Relaxed structures from a DFT study of Ga on Al's site next to a vacancy of O in Al2O3 (R-3c)

They can include metastable forms, forms that only their symmetry keeps from distorting, and reference structures, such as a clean host or a free molecule. Many lattices were held, and may come from another functional. Learned potentials proposed many of the starting structures, and made any amorphous part.

A supercell with the defect (75 Al, 1 Ga and 113 O atoms, charge +2), relaxed in r2SCAN:
189
Lattice="4.7596 10.9917 -4.3321 7.1393 -9.6178 -4.3321 -11.8989 -1.374 -4.3321" pbc="T T T"
Al 0.022 0.003 -11.092
Al 0.03 -2.767 -10.618
Al -2.373 1.382 -10.591
Al 2.386 1.376 -10.589
O 1.659 -2.862 -9.752
O -0.659 -1.264 -9.779
O 4.036 1.263 -9.752
O -3.118 -5.358 -9.739
O -0.939 -4.097 -9.742
O -3.144 -2.798 -9.682
O 4.037 -1.264 -9.742
O -3.331 -0.021 -9.695
O 1.472 0.005 -9.746
O 6.225 0 -9.749
O -0.733 1.242 -9.735
O -3.117 2.852 -9.748
O 1.647 2.853 -9.745
O -0.932 4.086 -9.739
O -3.116 5.369 -9.741
Al -2.241 -1.359 -9.03
Al -4.774 -5.501 -8.909
Al -0.009 -5.486 -8.909
Al 2.387 -1.378 -8.909
Al 7.141 -1.374 -8.903
Al 0.002 2.731 -8.895
Al -4.764 2.83 -8.919
Al 4.758 2.752 -8.924
Al -2.416 6.843 -8.872
Al -4.9 0.206 -8.582
Al -4.759 -8.246 -8.425
Al -2.405 -4.124 -8.419
Al 2.385 -4.125 -8.426
Al 0.032 0.008 -8.432
Al 4.754 -0.001 -8.426
Al 9.526 -0.001 -8.429
Al -2.37 4.113 -8.416
Al 2.372 4.11 -8.422
Al -4.755 8.251 -8.424
O -3.835 -9.614 -7.583
O -6.41 -8.36 -7.578
O -1.648 -8.354 -7.583
O -4.028 -6.757 -7.579
O 0.725 -6.755 -7.583
O -6.217 -5.502 -7.571
O -1.468 -5.483 -7.581
O 3.303 -5.5 -7.586
O -4.053 -4.217 -7.564
O 0.723 -4.23 -7.594
O 5.491 -4.233 -7.579
O -6.389 -2.647 -7.575
O -1.716 -2.596 -7.6
O 3.11 -2.635 -7.582
O 7.874 -2.624 -7.564
O 0.911 -1.375 -7.584
O 5.687 -1.359 -7.564
O 10.437 -1.368 -7.571
O -6.384 -0.1 -7.587
O -1.739 -0.142 -7.629
O 3.107 -0.114 -7.577
O 7.874 -0.109 -7.575
O -4.055 1.47 -7.599
O 0.721 1.472 -7.57
O 5.484 1.483 -7.586
O 10.243 1.477 -7.561
O -1.465 2.731 -7.58
O 3.295 2.742 -7.586
O 8.067 2.745 -7.584
O -6.219 2.753 -7.594
O -4.03 4.004 -7.582
O 0.723 3.999 -7.578
O 5.476 4.017 -7.601
O -6.409 5.606 -7.586
O -1.66 5.594 -7.559
O 3.106 5.606 -7.588
O -3.839 6.87 -7.577
O 0.926 6.86 -7.569
O -6.403 8.131 -7.597
O -1.653 8.132 -7.574
O -4.026 9.732 -7.581
Al -2.402 1.378 -6.755
Al 7.135 1.377 -6.816
Al -7.155 -6.877 -6.741
Al -2.369 -6.874 -6.741
Al 2.379 -6.87 -6.747
Al 0.037 -2.763 -6.741
Al 4.762 -2.751 -6.746
Al 9.527 -2.752 -6.748
Al -7.148 1.395 -6.729
Al 2.38 1.368 -6.734
Al -4.755 5.494 -6.737
Al -0.004 5.478 -6.725
Al 4.757 5.503 -6.748
Al -2.384 9.619 -6.734
Al -4.918 -2.968 -6.58
Al 2.384 -9.616 -6.254
Al -0.001 -5.498 -6.261
Al 4.759 -5.499 -6.259
Al -7.153 -1.362 -6.256
Al 2.392 -1.375 -6.254
Al 7.133 -1.368 -6.251
Al -9.527 2.756 -6.253
Al -4.774 2.753 -6.251
Al 4.728 2.772 -6.29
Al 7.141 6.881 -6.267
Al -4.76 -5.586 -6.242
Al -0.007 2.738 -6.248
Al -2.378 6.863 -6.236
Al 2.375 6.867 -6.248
Ga -2.276 -1.398 -6.09
O -5.461 -1.512 -5.475
O -3.174 0.116 -5.462
O 6.396 2.717 -5.482
O 4.035 -9.73 -5.417
O 1.651 -8.135 -5.421
O 6.413 -8.138 -5.414
O -0.928 -6.868 -5.423
O 3.836 -6.873 -5.419
O -3.115 -5.619 -5.412
O 1.649 -5.607 -5.424
O 6.408 -5.611 -5.411
O -0.739 -3.992 -5.437
O 4.038 -4.013 -5.416
O -8.043 -2.751 -5.413
O -3.368 -2.799 -5.442
O 1.481 -2.761 -5.422
O 6.219 -2.742 -5.408
O -10.233 -1.479 -5.415
O -0.601 -1.485 -5.382
O 4.041 -1.485 -5.41
O -7.862 0.117 -5.42
O 1.674 0.115 -5.405
O 6.431 0.138 -5.36
O -0.938 1.341 -5.428
O -10.44 1.381 -5.412
O -5.69 1.376 -5.419
O 3.855 1.384 -5.414
O -7.875 2.647 -5.415
O -3.114 2.624 -5.424
O 1.649 2.632 -5.412
O -5.497 4.236 -5.42
O -0.729 4.223 -5.409
O 4.021 4.245 -5.423
O -3.303 5.489 -5.413
O 1.454 5.496 -5.409
O 6.205 5.523 -5.425
O -0.727 6.758 -5.404
O 4.025 6.771 -5.421
O 1.652 8.358 -5.416
O 6.421 8.36 -5.419
O 3.84 9.62 -5.418
O -5.516 -4.105 -5.348
Al 4.763 -8.241 -4.58
Al -2.369 -4.157 -4.561
Al 2.388 -4.132 -4.582
Al -9.515 0.006 -4.572
Al -4.788 0.001 -4.566
Al 4.745 -0.005 -4.574
Al -2.38 4.119 -4.574
Al 2.374 4.123 -4.573
Al 4.77 8.248 -4.587
Al 0.043 0.03 -4.54
Al 2.375 -6.866 -4.102
Al 4.753 -2.765 -4.105
Al 0.03 -2.749 -4.071
Al -7.142 1.382 -4.088
Al -2.376 1.387 -4.082
Al 2.395 1.387 -4.089
Al 0.001 5.498 -4.08
Al 4.745 5.503 -4.098
Al -4.763 -2.763 -4.006
O 3.104 -5.387 -3.254
O 0.925 -4.121 -3.255
O -1.657 -2.85 -3.278
O -4.023 -1.266 -3.263
O -6.215 -0.013 -3.267
O -1.46 -0.005 -3.269
O -4.031 1.255 -3.258
O -1.646 2.858 -3.251
O 3.117 -2.858 -3.248
O 0.746 -1.256 -3.232
O 3.326 0.005 -3.247
O 0.738 1.269 -3.246
O 3.114 2.865 -3.249
O 0.924 4.127 -3.24
O 3.107 5.388 -3.246
Al -2.37 -1.371 -2.402
Al 2.392 -1.374 -2.401
Al 0.003 2.752 -2.403
Al 0.013 0 -1.912
